Relaxed surfaces of N2Mg3 (Pbcn)

Miller indices refer to the conventional cell with roughly a = 7.8 Å, b = 5.4 Å, c = 5.5 Å. A slab's termination, or an adsorbate's site, needn't be the most stable one. Unless it was free, the lattice is the bulk crystal's, which may come from another functional.

A (100) slab (24 Mg and 16 N atoms), relaxed in r2SCAN:
40
Lattice="5.4108 0 0 0 5.5053 0 0 0 28.3833" pbc="T T F"
Mg 0.433 1.991 7.317
Mg 4.978 4.744 7.317
N 1.313 0.178 7.497
N 4.098 2.931 7.497
Mg 2.94 1.376 8.159
Mg 2.471 4.128 8.159
N 1.369 2.619 9.178
N 4.042 5.372 9.178
Mg 0.625 0.551 9.567
Mg 4.786 3.304 9.567
Mg 3.286 0.626 11.021
Mg 2.125 3.379 11.021
N 4.063 2.625 11.388
N 1.348 5.377 11.388
Mg 0.234 1.405 12.264
Mg 5.177 4.157 12.264
N 4.077 0.193 13.122
N 1.334 2.946 13.122
Mg 3.273 2.2 13.415
Mg 2.138 4.952 13.415
Mg 0.568 2.2 14.968
Mg 4.843 4.952 14.968
N 1.372 0.193 15.261
N 4.039 2.946 15.261
Mg 2.94 1.405 16.12
Mg 2.471 4.157 16.12
N 1.357 2.625 16.995
N 4.054 5.377 16.995
Mg 0.581 0.626 17.363
Mg 4.83 3.379 17.363
Mg 3.33 0.551 18.816
Mg 2.081 3.304 18.816
N 4.074 2.619 19.206
N 1.337 5.372 19.206
Mg 0.235 1.376 20.225
Mg 5.176 4.128 20.225
N 4.018 0.178 20.886
N 1.393 2.931 20.886
Mg 3.138 1.991 21.067
Mg 2.272 4.744 21.067

A (001) slab (24 Mg and 16 N atoms), relaxed in r2SCAN:
40
Lattice="5.4108 0 0 0 7.8008 0 0 0 25.3306" pbc="T T F"
Mg 2.251 3.02 7.555
Mg 4.806 5.026 8.106
Mg 2.154 6.643 8.104
N 1.508 1.095 8.467
N 4.022 3.123 8.469
N 1.361 4.711 8.549
N 4.055 6.81 8.782
Mg 3.475 1.128 8.98
Mg 0.425 2.707 9.302
Mg 0.275 7.787 9.739
Mg 2.908 3.97 9.985
Mg 0.54 5.143 10.809
Mg 3.335 6.676 10.751
N 4.139 0.997 11.05
N 1.334 3.188 11.208
N 1.356 6.981 11.355
N 4.032 4.848 11.565
Mg 2.114 1.277 11.69
Mg 4.827 2.814 11.963
Mg 5.195 0.076 12.576
Mg 2.49 3.977 12.754
Mg 2.121 6.715 13.367
Mg 4.819 5.178 13.641
N 1.326 0.947 13.765
N 4.062 3.08 13.975
N 4.039 7.088 14.123
N 1.434 4.897 14.281
Mg 3.245 1.243 14.522
Mg 0.629 2.776 14.58
Mg 0.203 0.07 15.346
Mg 2.981 3.887 15.591
Mg 3.131 6.608 16.029
Mg 0.77 5.028 16.351
N 1.349 2.91 16.549
N 4.066 0.811 16.782
N 4.213 4.996 16.864
N 1.317 7.024 16.861
Mg 2.1 1.125 17.225
Mg 4.86 2.742 17.226
Mg 4.956 6.92 17.775

A (211) slab (48 Mg and 32 N atoms), relaxed in r2SCAN:
80
Lattice="7.7191 0 0 -0.1336 10.9736 0 0 0 25.2099" pbc="T T F"
Mg 7.154 2.773 7.475
Mg 2.071 8.189 7.661
Mg 6.859 6.472 7.839
Mg 6.476 0.307 7.91
Mg 4.66 4.752 7.864
Mg 2.858 2.244 7.962
N 0.773 1.478 8.236
N 4.965 1.626 8.222
N 6.656 4.422 8.417
N 4.901 6.726 8.499
N 2.877 4.203 8.551
N 1.026 6.8 8.595
N 2.931 9.63 8.665
N 6.82 9.581 8.729
Mg 4.909 8.768 8.802
Mg 1.057 10.501 8.914
Mg 0.925 4.703 9.027
Mg 3.036 6.281 9.352
Mg 3.983 0.267 9.746
Mg 5.791 2.79 9.719
Mg 0.001 8.119 9.901
Mg 5.865 5.62 10.192
Mg 0.865 2.008 10.364
Mg 3.09 3.601 10.476
Mg 2.719 8.874 10.656
Mg 6.567 10.501 10.717
N 2.873 1.591 11.128
N 0.852 9.718 11.116
N 4.644 9.729 11.108
N 6.719 1.604 11.243
N 1.102 4.054 11.153
N 4.994 4.045 11.261
N 3.035 6.928 11.367
N 6.876 6.947 11.421
Mg 1.133 6.095 11.729
Mg 4.997 7.781 11.77
Mg 4.721 1.989 12.035
Mg 6.975 3.658 12.076
Mg 2.096 0.043 12.319
Mg 3.912 5.356 12.545
Mg 0.014 8.566 12.665
Mg 1.964 2.905 12.891
Mg 4.671 10.264 13.133
Mg 7.058 0.96 13.175
Mg 6.648 6.141 13.44
Mg 2.793 7.827 13.481
N 0.891 6.994 13.843
N 4.769 6.975 13.789
N 6.652 9.877 13.949
N 5.06 1.344 13.967
N 1.187 1.358 14.081
N 3.075 4.204 14.094
N 7.002 4.193 14.102
N 2.824 9.868 14.057
Mg 5.078 3.421 14.493
Mg 1.208 5.048 14.554
Mg 0.836 10.321 14.734
Mg 3.195 0.94 14.846
Mg 5.78 8.302 15.018
Mg 3.925 5.803 15.309
Mg 5.988 0.159 15.491
Mg 0.077 2.682 15.464
Mg 0.891 7.642 15.858
Mg 3.001 9.219 16.183
Mg 2.869 3.421 16.296
Mg 6.737 5.154 16.408
N 0.996 4.292 16.545
N 4.825 4.341 16.481
N 2.9 7.122 16.615
N 6.745 7.196 16.711
N 1.049 9.719 16.659
N 4.989 9.501 16.793
N 6.814 1.322 16.987
N 3.287 1.47 16.973
Mg 1.202 0.705 17.248
Mg 5.303 2.641 17.299
Mg 6.986 9.17 17.346
Mg 4.786 7.45 17.371
Mg 1.855 5.733 17.549
Mg 4.625 0.176 17.735

A (310) slab (60 Mg and 40 N atoms), relaxed in r2SCAN:
100
Lattice="5.5053 0 0 0 18.0096 0 0 0 25.6415" pbc="T T F"
N 5.11 8.211 7.636
N 3.148 17.216 7.636
Mg 4.271 0.986 7.819
Mg 3.315 7.373 7.796
Mg 3.987 9.99 7.819
Mg 4.943 16.378 7.796
N 2.827 2.407 8.029
Mg 3.927 4.09 8.02
N 5.431 11.412 8.029
Mg 4.331 13.095 8.02
Mg 1.846 0.619 8.264
Mg 1.401 3.761 8.262
N 2.482 5.592 8.338
Mg 0.907 9.624 8.264
Mg 1.351 12.765 8.262
N 0.271 14.597 8.338
Mg 0.617 6.66 8.429
Mg 2.135 15.665 8.429
N 0.109 0.007 9.052
N 2.643 9.012 9.052
N 5.297 3.445 9.441
N 2.961 12.45 9.441
Mg 3.317 2.622 10.175
Mg 4.291 8.417 10.236
Mg 4.941 11.627 10.175
Mg 3.967 17.422 10.236
Mg 3.4 5.77 10.369
N 5.429 6.634 10.376
Mg 4.858 14.774 10.369
N 2.829 15.638 10.376
Mg 0.536 1.679 10.526
Mg 2.217 10.684 10.526
Mg 1.445 8.066 10.624
Mg 1.307 17.071 10.624
N 2.494 0.819 10.763
Mg 0.644 4.786 10.846
N 0.259 9.824 10.763
Mg 2.109 13.791 10.846
N 2.603 4.182 11.444
N 0.15 13.187 11.444
N 2.985 7.434 11.824
N 5.273 16.439 11.824
N 5.296 1.822 12.525
Mg 4.958 6.841 12.493
N 2.962 10.827 12.525
Mg 3.3 15.846 12.493
Mg 3.327 0.911 12.67
Mg 4.125 3.62 12.749
Mg 4.931 9.916 12.67
Mg 4.133 12.625 12.749
Mg 1.381 3.138 12.893
Mg 1.372 12.143 12.893
Mg 2.179 5.847 12.972
Mg 0.574 14.852 12.972
N 0.209 4.936 13.116
Mg 2.206 8.922 13.148
N 2.543 13.941 13.116
Mg 0.547 17.927 13.148
N 0.232 8.329 13.818
N 2.52 17.334 13.818
N 2.903 2.576 14.198
N 5.355 11.581 14.198
Mg 4.862 1.972 14.795
Mg 3.396 10.976 14.795
N 3.012 5.939 14.879
N 5.246 14.943 14.879
Mg 4.198 7.697 15.018
Mg 4.06 16.702 15.018
Mg 4.97 5.078 15.115
Mg 3.288 14.083 15.115
N 0.077 0.124 15.265
Mg 2.105 0.988 15.272
N 2.676 9.129 15.265
Mg 0.647 9.993 15.272
Mg 1.538 7.346 15.406
Mg 1.214 16.35 15.406
Mg 2.188 4.136 15.466
Mg 0.565 13.14 15.466
N 0.208 3.313 16.201
N 2.545 12.318 16.201
N 5.396 6.751 16.59
N 2.862 15.756 16.59
Mg 4.888 0.098 17.213
Mg 3.37 9.103 17.213
N 3.024 1.166 17.303
N 5.234 10.171 17.303
Mg 4.104 2.997 17.379
Mg 3.66 6.139 17.378
Mg 4.154 12.002 17.379
Mg 4.598 15.144 17.378
Mg 1.578 2.668 17.622
N 2.678 4.35 17.613
Mg 1.175 11.673 17.622
N 0.074 13.355 17.613
Mg 1.234 5.772 17.823
Mg 0.562 8.389 17.846
Mg 1.518 14.777 17.823
Mg 2.191 17.394 17.846
N 2.358 7.552 18.005
N 0.395 16.557 18.005
